Relaxed structures: Im-3m Na(100) on I4/mmm Hf3Te2(001)

4 cells of Na(100) on 5 of Hf3Te2(001), with [010] along [2-10]; the film is strained by −1.7% and −1.7% in the plane and +2.9% along its normal. The learned potential PET-MAD placed the film on the substrate, for up to three pairs of terminations. DFT then relaxed up to 6 Å on each side of the interface, with the rest of the substrate held and the rest of the film rigid, and the same atoms of each slab alone.

The interface (Hf30Na24Te20), relaxed in r2SCAN+rVV10:
74
Lattice="3.6801 7.3601 0 -7.3601 3.6801 0 0 0 43.2" pbc="T T F"
Te -1.835 1.838 7.386
Te -5.515 5.519 7.386
Te -1.835 5.519 7.386
Te 1.845 5.519 7.386
Te -1.835 9.198 7.386
Hf -7.358 3.678 8.708
Hf -3.678 3.678 8.708
Hf 0.002 3.678 8.708
Hf -3.678 7.358 8.708
Hf 0.002 7.358 8.708
Hf -1.838 1.838 10.392
Hf -5.518 5.518 10.392
Hf -1.838 5.518 10.392
Hf 1.842 5.518 10.392
Hf -1.838 9.198 10.392
Hf 0 0 12.092
Hf -3.68 3.68 12.092
Hf 0 3.68 12.092
Hf -3.68 7.36 12.092
Hf 0 7.36 12.092
Te -1.84 1.84 13.407
Te -5.52 5.52 13.407
Te -1.84 5.52 13.407
Te 1.84 5.52 13.407
Te -1.84 9.2 13.407
Te 0 0 16.49
Te -3.68 3.68 16.49
Te 0 3.68 16.49
Te -3.68 7.36 16.49
Te 0 7.36 16.49
Hf -1.84 1.84 17.805
Hf -5.52 5.52 17.805
Hf -1.84 5.52 17.805
Hf 1.84 5.52 17.805
Hf -1.84 9.2 17.805
Hf -3.679 3.681 19.516
Hf 0.006 3.681 19.508
Hf -3.681 7.366 19.508
Hf 0.002 7.354 19.508
Hf 3.674 7.359 19.508
Hf -1.853 1.844 21.144
Hf -5.506 5.517 21.144
Hf -1.843 5.508 21.145
Hf -1.835 9.214 21.143
Hf 1.84 5.521 21.168
Te -0.01 0.029 22.547
Te 0.011 3.651 22.547
Te -3.65 7.372 22.546
Te -0.028 7.351 22.548
Te -3.679 3.682 22.598
Na -2.078 1.444 24.808
Na -1.41 5.276 24.823
Na -5.264 5.931 24.811
Na -2.226 9.45 24.801
Na 1.865 5.549 26.979
Na -3.672 3.704 27.333
Na 0.005 1.884 27.502
Na -1.822 7.389 27.506
Na -4.601 6.517 29.648
Na -2.792 10.145 29.649
Na -0.863 4.649 29.651
Na 0.948 8.27 29.654
Na 0.013 1.876 31.966
Na -3.667 3.716 31.966
Na 1.853 5.556 31.966
Na -1.827 7.396 31.966
Na -0.905 4.636 34.09
Na -4.585 6.476 34.09
Na 0.935 8.316 34.09
Na -2.746 10.156 34.09
Na 0.021 1.878 36.308
Na -3.659 3.718 36.308
Na 1.861 5.558 36.308
Na -1.819 7.398 36.308

The strained slab of Im-3m Na(100) alone (Na24), relaxed in r2SCAN+rVV10:
24
Lattice="3.6801 7.3601 0 -7.3601 3.6801 0 0 0 24" pbc="T T F"
Na -0.905 4.645 6.538
Na -4.585 6.486 6.538
Na 0.935 8.325 6.538
Na -2.745 10.165 6.538
Na 0.013 1.885 8.698
Na -3.667 3.726 8.698
Na 1.853 5.565 8.698
Na -1.827 7.406 8.698
Na -0.91 4.645 10.883
Na -4.59 6.485 10.883
Na 0.93 8.325 10.883
Na -2.75 10.165 10.883
Na 0.008 1.885 13.069
Na -3.672 3.725 13.069
Na 1.848 5.565 13.069
Na -1.832 7.405 13.069
Na -0.91 4.645 15.192
Na -4.59 6.485 15.192
Na 0.93 8.325 15.192
Na -2.75 10.165 15.192
Na 0.017 1.887 17.411
Na -3.663 3.727 17.411
Na 1.857 5.567 17.411
Na -1.823 7.407 17.411
